Relaxed crystal structures

CaBeSi (P-6m2), relaxed in r2SCAN:
{"group": "P-6m2", "cell": {"a": 3.909, "c": 4.325}, "sites": [["Ca", "1a", 0, 0, 0], ["Be", "1d", "1/3", "2/3", 0.5], ["Si", "1f", "2/3", "1/3", 0.5]]}

ZrBeB (Pmma), relaxed in r2SCAN:
{"group": "Pmma", "cell": {"a": 3.297, "b": 3.54, "c": 6.051}, "sites": [["Zr", "2e", 0.25, 0, 0.7704], ["Be", "2f", 0.25, 0.5, 0.3994], ["B", "2f", 0.25, 0.5, 0.0743]]}

ZrBeB (I41md), relaxed in r2SCAN:
{"group": "I4_1md", "cell": {"a": 3.45, "c": 11.837}, "sites": [["Zr", "4a", 0, 0, 0], ["Be", "4a", 0, 0, 0.5819], ["B", "4a", 0, 0, 0.4152]]}
